Relaxed structures: P-3m1 PtSe2(0001) on F-43m BN(110)

4 cells of PtSe2(0001) on 5 of BN(110), with [11-20] along [001]; the film is strained by −1.2% and −3.2% in the plane and +3.6% along its normal. The learned potential PET-MAD placed the film on the substrate, for up to three pairs of terminations. DFT then relaxed up to 6 Å on each side of the interface, with the rest of the substrate held and the rest of the film rigid, and the same atoms of each slab alone.

The strained slab of P-3m1 PtSe2(0001) alone (12 Pt and 24 Se atoms), relaxed in r2SCAN+rVV10:
36
Lattice="0 3.6106 0 -12.7653 0 0 0 0 26.88" pbc="T T F"
Se -10.215 0.376 6.621
Se -3.832 0.377 6.62
Se -7.023 2.181 6.621
Se -0.641 2.182 6.621
Pt -12.327 0.376 7.979
Pt -5.944 0.376 7.979
Pt -9.135 2.182 7.979
Pt -2.753 2.182 7.979
Se -8.056 0.376 9.316
Se -1.673 0.376 9.316
Se -11.248 2.181 9.316
Se -4.865 2.182 9.316
Se -10.144 0.381 12.089
Se -3.761 0.381 12.089
Se -6.952 2.186 12.089
Se -0.57 2.186 12.089
Pt -12.259 0.382 13.444
Pt -5.876 0.382 13.444
Pt -9.068 2.187 13.444
Pt -2.685 2.187 13.444
Se -7.99 0.382 14.798
Se -1.608 0.382 14.798
Se -11.182 2.188 14.798
Se -4.799 2.188 14.798
Se -10.068 0.379 17.567
Se -3.685 0.379 17.567
Se -6.876 2.184 17.567
Se -0.494 2.184 17.567
Pt -12.178 0.38 18.903
Pt -5.795 0.38 18.903
Pt -8.986 2.186 18.903
Pt -2.604 2.186 18.903
Se -7.908 0.381 20.26
Se -1.525 0.381 20.26
Se -11.099 2.186 20.26
Se -4.716 2.186 20.26
